Relaxed structures: Fm-3m NaBr(110) on Fddd Sc2Te3(001)

2 cells of NaBr(110) on 1 of Sc2Te3(001), with [1-12] along [110]; the film is strained by −0.8% and −0.8% in the plane and +0.6% along its normal. The learned potential PET-MAD placed the film on the substrate, for up to three pairs of terminations. DFT then relaxed up to 6 Å on each side of the interface, with the rest of the substrate held and the rest of the film rigid, and the same atoms of each slab alone.

The interface (18 Br, 18 Na, 16 Sc and 24 Te atoms), relaxed in r2SCAN+rVV10:
76
Lattice="7.1562 0 0 2.3884 6.7459 0 0 0 56" pbc="T T F"
Te 2.53 1.778 7.196
Te 7.02 4.969 7.191
Sc 4.773 3.379 7.741
Sc 3.577 0.004 9.239
Sc 8.35 3.374 9.239
Te 6.024 1.582 9.446
Te 3.517 5.167 9.447
Te 2.397 1.708 11.363
Sc 4.773 3.376 11.433
Te 7.152 5.039 11.363
Te 5.963 1.687 13.44
Te 3.581 5.059 13.44
Sc 1.194 3.373 13.469
Sc 0 0 15.507
Te 2.404 1.661 15.498
Sc 4.772 3.373 15.488
Te 7.141 5.085 15.498
Sc 1.194 3.373 17.527
Te 5.965 1.685 17.555
Te 3.58 5.061 17.555
Te 2.386 1.688 19.622
Te 7.159 5.058 19.622
Sc 0 0 19.65
Sc 3.578 0 21.688
Te 5.947 1.712 21.679
Sc 1.194 3.373 21.669
Te 3.598 5.034 21.679
Sc 0 0 23.708
Te 2.387 1.686 23.736
Te 7.158 5.06 23.736
Sc 3.578 -0.001 25.811
Te 5.957 1.687 25.768
Te 3.588 5.058 25.768
Sc 4.772 3.372 27.83
Sc 2.389 6.745 27.816
Te 2.384 1.704 27.861
Te 7.161 5.039 27.86
Te 5.943 1.673 29.836
Te 3.602 5.07 29.836
Sc 5.967 6.744 29.866
Br 2.474 1.556 31.953
Br 7.07 5.185 31.953
Na 4.772 3.37 32.137
Na 2.388 6.744 32.135
Na 1.193 3.37 34.023
Na 5.965 6.743 34.148
Br 5.989 1.701 34.18
Br 3.554 5.038 34.179
Br 2.379 1.69 36.209
Br 7.162 5.048 36.209
Na 4.771 3.369 36.255
Na 2.387 6.742 36.255
Br 5.963 1.683 38.332
Na 1.193 3.369 38.332
Br 3.579 5.056 38.332
Na 5.965 6.742 38.332
Br 2.385 1.683 40.428
Na 4.771 3.369 40.428
Br 7.157 5.056 40.428
Na 2.387 6.742 40.428
Br 5.963 1.683 42.523
Na 1.193 3.369 42.523
Br 3.579 5.056 42.523
Na 5.965 6.742 42.523
Br 2.388 1.682 44.637
Na 4.77 3.371 44.586
Br 7.16 5.055 44.637
Na 9.542 6.744 44.586
Br 5.968 1.687 46.677
Br 3.584 5.06 46.677
Na 3.586 0 46.808
Na 1.202 3.373 46.808
Na 0.004 0.003 48.627
Na 4.777 3.376 48.627
Br 2.395 1.683 48.86
Br 7.167 5.056 48.86

The strained slab of Fm-3m NaBr(110) alone (18 Br and 18 Na atoms), relaxed in r2SCAN+rVV10:
36
Lattice="7.1562 0 0 2.3884 6.7459 0 0 0 30.24" pbc="T T F"
Br 2.389 1.678 6.689
Br 7.161 5.051 6.689
Na 4.77 3.371 6.918
Na 9.543 6.744 6.918
Na 1.194 3.368 8.739
Na 5.966 6.74 8.739
Br 5.962 1.682 8.87
Br 3.578 5.055 8.87
Br 2.384 1.68 10.912
Br 7.156 5.053 10.912
Na 4.769 3.368 10.958
Na 9.541 6.741 10.958
Br 5.96 1.68 13.023
Na 8.347 3.366 13.023
Br 3.576 5.053 13.023
Na 5.963 6.739 13.023
Br 2.382 1.68 15.119
Na 4.768 3.366 15.119
Br 7.155 5.053 15.119
Na 9.541 6.739 15.119
Br 5.96 1.68 17.215
Na 8.347 3.366 17.215
Br 3.576 5.053 17.215
Na 5.963 6.739 17.215
Br 2.385 1.68 19.328
Na 4.767 3.368 19.278
Br 7.158 5.053 19.328
Na 9.54 6.741 19.278
Br 5.966 1.684 21.368
Br 3.582 5.057 21.368
Na 1.199 3.37 21.5
Na 5.971 6.743 21.5
Na 0.002 0.001 23.319
Na 4.774 3.374 23.319
Br 2.392 1.68 23.551
Br 7.165 5.053 23.551
